Relaxed structures from a DFT study of CHCHC adsorbed on Sc/Si-terminated ScSi(010) (axes c < a < b)

They can include metastable forms and reference structures, such as a clean host or a free molecule. Learned potentials proposed many of the starting structures, and made any amorphous part.

A slab (C3H2Sc32Si32), relaxed in rev-vdW-DF2 with the first 32 atoms held:
69
Lattice="10.8048 0 0 -0.896 10.7675 0 0 0 25" pbc="T T F"
Sc 0.619 0.673 6
Sc 6.022 0.673 6
Sc 3.096 3.365 6
Sc 8.499 3.365 6
Sc 0.171 6.057 6
Sc 5.574 6.057 6
Sc 2.648 8.749 6
Sc 8.051 8.749 6
Si 3.321 0.673 6.562
Si 8.723 0.673 6.562
Si 0.395 3.365 6.562
Si 5.798 3.365 6.562
Si 2.873 6.057 6.562
Si 8.275 6.057 6.562
Si -0.053 8.749 6.562
Si 5.35 8.749 6.562
Si 4.559 2.019 8.182
Si 9.961 2.019 8.182
Si 1.634 4.711 8.182
Si 7.036 4.711 8.182
Si 4.111 7.403 8.182
Si 9.514 7.403 8.182
Si 1.186 10.095 8.182
Si 6.588 10.095 8.182
Sc 1.858 2.019 8.744
Sc 7.26 2.019 8.744
Sc 4.335 4.711 8.744
Sc 9.738 4.711 8.744
Sc 1.41 7.403 8.744
Sc 6.812 7.403 8.744
Sc 3.887 10.095 8.744
Sc 9.289 10.095 8.744
Sc 4.539 2.038 10.908
Sc 9.976 2.011 10.949
Sc 1.637 4.709 10.941
Sc 7.032 4.736 10.942
Sc 4.121 7.389 10.949
Sc 9.52 7.398 10.934
Sc 1.161 10.097 10.943
Sc 6.605 10.08 10.932
Si 1.846 2.011 11.519
Si 7.288 2.074 11.451
Si 4.342 4.724 11.518
Si 9.735 4.701 11.502
Si 1.42 7.407 11.502
Si 6.811 7.399 11.516
Si 3.835 10.063 11.452
Si 9.294 10.097 11.517
Si 6.007 0.686 12.821
Si 3.067 3.393 13.126
Si 8.107 8.698 13.102
Si 0.605 0.665 13.205
Si 8.493 3.344 13.172
Si 0.178 6.051 13.167
Si 5.581 6.072 13.204
Si 2.67 8.758 13.173
Sc 0.383 3.364 13.598
Sc 8.287 6.038 13.594
Sc 2.874 6.07 13.597
Sc -0.032 8.739 13.594
Sc 8.568 0.552 13.744
Sc 3.45 0.748 13.669
Sc 5.737 3.233 13.666
Sc 5.459 8.906 13.741
C 5.515 1.15 14.614
C 6.372 10.29 15.374
C 6.264 0.462 15.627
H 6.868 9.846 16.256
H 6.003 0.719 16.672

A slab (C3H2Sc32Si32), relaxed in rev-vdW-DF2 with the first 32 atoms held:
69
Lattice="10.8048 0 0 -0.896 10.7675 0 0 0 25" pbc="T T F"
Sc 0.619 0.673 6
Sc 6.022 0.673 6
Sc 3.096 3.365 6
Sc 8.499 3.365 6
Sc 0.171 6.057 6
Sc 5.574 6.057 6
Sc 2.648 8.749 6
Sc 8.051 8.749 6
Si 3.321 0.673 6.562
Si 8.723 0.673 6.562
Si 0.395 3.365 6.562
Si 5.798 3.365 6.562
Si 2.873 6.057 6.562
Si 8.275 6.057 6.562
Si -0.053 8.749 6.562
Si 5.35 8.749 6.562
Si 4.559 2.019 8.182
Si 9.961 2.019 8.182
Si 1.634 4.711 8.182
Si 7.036 4.711 8.182
Si 4.111 7.403 8.182
Si 9.514 7.403 8.182
Si 1.186 10.095 8.182
Si 6.588 10.095 8.182
Sc 1.858 2.019 8.744
Sc 7.26 2.019 8.744
Sc 4.335 4.711 8.744
Sc 9.738 4.711 8.744
Sc 1.41 7.403 8.744
Sc 6.812 7.403 8.744
Sc 3.887 10.095 8.744
Sc 9.289 10.095 8.744
Sc 9.972 1.999 10.934
Sc 4.559 2.064 10.936
Sc 1.62 4.695 10.945
Sc 7.012 4.723 10.94
Sc 4.136 7.401 10.928
Sc 1.185 10.108 10.905
Sc 6.627 10.095 10.941
Sc 9.492 7.397 10.955
Si 3.923 10.156 11.444
Si 1.868 2.017 11.517
Si 7.266 2.03 11.477
Si 4.319 4.732 11.532
Si 9.726 4.712 11.475
Si 1.361 7.38 11.484
Si 6.812 7.418 11.532
Si 9.31 10.075 11.532
Si 2.706 8.75 12.877
Si 0.636 0.657 13.14
Si 6.049 0.703 13.128
Si 8.495 3.367 13.141
Si 3.097 3.364 13.188
Si 0.118 6.013 13.162
Si 5.569 6.076 13.197
Si 8.088 8.75 13.21
Sc 8.733 0.688 13.579
Sc 0.38 3.358 13.571
Sc 5.804 3.373 13.585
Sc 8.284 6.05 13.591
Sc 5.327 8.793 13.615
Sc 3.34 0.577 13.664
Sc 2.804 6.091 13.681
Sc 0.18 8.726 13.749
C 2.361 9.395 14.642
C 1.488 7.118 15.219
C 1.865 8.432 15.567
H 0.935 6.56 15.995
H 1.655 8.803 16.588

A slab (C3H2Sc32Si32), relaxed in rev-vdW-DF2 with the first 32 atoms held:
69
Lattice="10.8048 0 0 -0.896 10.7675 0 0 0 25" pbc="T T F"
Sc 0.619 0.673 6
Sc 6.022 0.673 6
Sc 3.096 3.365 6
Sc 8.499 3.365 6
Sc 0.171 6.057 6
Sc 5.574 6.057 6
Sc 2.648 8.749 6
Sc 8.051 8.749 6
Si 3.321 0.673 6.562
Si 8.723 0.673 6.562
Si 0.395 3.365 6.562
Si 5.798 3.365 6.562
Si 2.873 6.057 6.562
Si 8.275 6.057 6.562
Si -0.053 8.749 6.562
Si 5.35 8.749 6.562
Si 4.559 2.019 8.182
Si 9.961 2.019 8.182
Si 1.634 4.711 8.182
Si 7.036 4.711 8.182
Si 4.111 7.403 8.182
Si 9.514 7.403 8.182
Si 1.186 10.095 8.182
Si 6.588 10.095 8.182
Sc 1.858 2.019 8.744
Sc 7.26 2.019 8.744
Sc 4.335 4.711 8.744
Sc 9.738 4.711 8.744
Sc 1.41 7.403 8.744
Sc 6.812 7.403 8.744
Sc 3.887 10.095 8.744
Sc 9.289 10.095 8.744
Sc 4.538 2.028 10.934
Sc 1.647 4.712 10.904
Sc 7.021 4.696 10.946
Sc 4.157 7.407 10.936
Sc 9.509 7.427 10.928
Sc 1.183 10.134 10.941
Sc 6.603 10.071 10.94
Sc 9.958 1.997 10.956
Si 1.469 7.445 11.442
Si 1.836 2.038 11.533
Si 7.263 2.008 11.476
Si 4.332 4.721 11.518
Si 9.718 4.66 11.483
Si 6.835 7.388 11.532
Si 3.897 10.102 11.477
Si 9.305 10.095 11.532
Si 0.169 6.114 12.873
Si 6.024 0.67 13.141
Si 3.079 3.381 13.14
Si 2.676 8.78 13.127
Si 0.618 0.71 13.211
Si 8.46 3.308 13.164
Si 5.573 6.058 13.188
Si 8.071 8.745 13.197
Sc 3.334 0.685 13.579
Sc 8.716 0.681 13.591
Sc 5.791 3.35 13.571
Sc -0.006 8.727 13.616
Sc 5.357 8.756 13.585
Sc 8.317 5.992 13.681
Sc 2.775 6.071 13.663
Sc 0.353 3.599 13.75
C 0.835 5.832 14.641
C 9.447 4.763 15.215
C -0.083 5.259 15.565
H 8.932 4.168 15.989
H 0.299 5.09 16.59

A slab (C3H2Sc32Si32), relaxed in rev-vdW-DF2 with the first 32 atoms held:
69
Lattice="10.8048 0 0 -0.896 10.7675 0 0 0 25" pbc="T T F"
Sc 0.619 0.673 6
Sc 6.022 0.673 6
Sc 3.096 3.365 6
Sc 8.499 3.365 6
Sc 0.171 6.057 6
Sc 5.574 6.057 6
Sc 2.648 8.749 6
Sc 8.051 8.749 6
Si 3.321 0.673 6.562
Si 8.723 0.673 6.562
Si 0.395 3.365 6.562
Si 5.798 3.365 6.562
Si 2.873 6.057 6.562
Si 8.275 6.057 6.562
Si -0.053 8.749 6.562
Si 5.35 8.749 6.562
Si 4.559 2.019 8.182
Si 9.961 2.019 8.182
Si 1.634 4.711 8.182
Si 7.036 4.711 8.182
Si 4.111 7.403 8.182
Si 9.514 7.403 8.182
Si 1.186 10.095 8.182
Si 6.588 10.095 8.182
Sc 1.858 2.019 8.744
Sc 7.26 2.019 8.744
Sc 4.335 4.711 8.744
Sc 9.738 4.711 8.744
Sc 1.41 7.403 8.744
Sc 6.812 7.403 8.744
Sc 3.887 10.095 8.744
Sc 9.289 10.095 8.744
Sc 4.55 2.033 10.936
Sc 1.676 4.698 10.903
Sc 4.158 7.405 10.943
Sc 9.502 7.438 10.888
Sc 1.187 10.15 10.944
Sc 6.604 10.091 10.933
Sc 9.96 2.005 10.978
Sc 7.014 4.71 10.972
Si 1.475 7.49 11.416
Si 7.26 2.027 11.478
Si 4.341 4.733 11.541
Si 9.667 4.652 11.463
Si 6.833 7.402 11.546
Si 3.898 10.108 11.477
Si 9.314 10.102 11.54
Si 1.857 2.04 11.551
Si 0.195 6.06 12.707
Si 6.026 0.681 13.134
Si 2.671 8.779 13.138
Si 0.634 0.675 13.221
Si 3.116 3.395 13.207
Si 5.585 6.071 13.217
Si 8.077 8.762 13.17
Si 8.52 3.385 13.341
Sc 3.338 0.684 13.595
Sc 8.716 0.708 13.58
Sc 5.847 3.367 13.586
Sc 0.391 3.499 13.645
Sc 2.769 6.104 13.619
Sc 5.361 8.77 13.586
Sc 8.488 6.074 13.679
Sc -0.004 8.569 13.677
C 0.01 6.396 14.535
C 9.43 4.281 14.983
C 10.212 5.422 15.38
H 8.971 3.738 15.82
H 10.236 5.616 16.466

A slab (C3H2Sc32Si32), relaxed in rev-vdW-DF2 with the first 32 atoms held:
69
Lattice="10.8048 0 0 -0.896 10.7675 0 0 0 25" pbc="T T F"
Sc 0.619 0.673 6
Sc 6.022 0.673 6
Sc 3.096 3.365 6
Sc 8.499 3.365 6
Sc 0.171 6.057 6
Sc 5.574 6.057 6
Sc 2.648 8.749 6
Sc 8.051 8.749 6
Si 3.321 0.673 6.562
Si 8.723 0.673 6.562
Si 0.395 3.365 6.562
Si 5.798 3.365 6.562
Si 2.873 6.057 6.562
Si 8.275 6.057 6.562
Si -0.053 8.749 6.562
Si 5.35 8.749 6.562
Si 4.559 2.019 8.182
Si 9.961 2.019 8.182
Si 1.634 4.711 8.182
Si 7.036 4.711 8.182
Si 4.111 7.403 8.182
Si 9.514 7.403 8.182
Si 1.186 10.095 8.182
Si 6.588 10.095 8.182
Sc 1.858 2.019 8.744
Sc 7.26 2.019 8.744
Sc 4.335 4.711 8.744
Sc 9.738 4.711 8.744
Sc 1.41 7.403 8.744
Sc 6.812 7.403 8.744
Sc 3.887 10.095 8.744
Sc 9.289 10.095 8.744
Sc 4.549 2.039 10.938
Sc 1.679 4.695 10.888
Sc 4.168 7.41 10.943
Sc 9.494 7.446 10.888
Sc 6.609 10.086 10.938
Sc 1.188 10.152 10.943
Sc 9.962 1.993 10.977
Sc 7.011 4.709 10.977
Si 1.493 7.492 11.409
Si 7.262 2.021 11.475
Si 9.665 4.631 11.453
Si 4.338 4.74 11.549
Si 3.903 10.112 11.473
Si 9.319 10.1 11.549
Si 1.854 2.042 11.558
Si 6.836 7.401 11.558
Si 0.179 6.066 12.651
Si 6.029 0.68 13.136
Si 2.679 8.782 13.136
Si 0.635 0.679 13.229
Si 3.105 3.404 13.2
Si 5.579 6.073 13.229
Si 8.089 8.76 13.2
Si 8.512 3.38 13.341
Sc 3.341 0.687 13.594
Sc 8.721 0.713 13.588
Sc 5.838 3.366 13.588
Sc 5.362 8.77 13.594
Sc 0.383 3.585 13.663
Sc 2.696 6.111 13.654
Sc 8.493 6.063 13.662
Sc 0.016 8.579 13.653
C 0.267 6.149 14.493
C 9.364 4.306 14.992
C 10.305 5.324 15.364
H 8.885 3.787 15.834
H -0.365 5.469 16.45
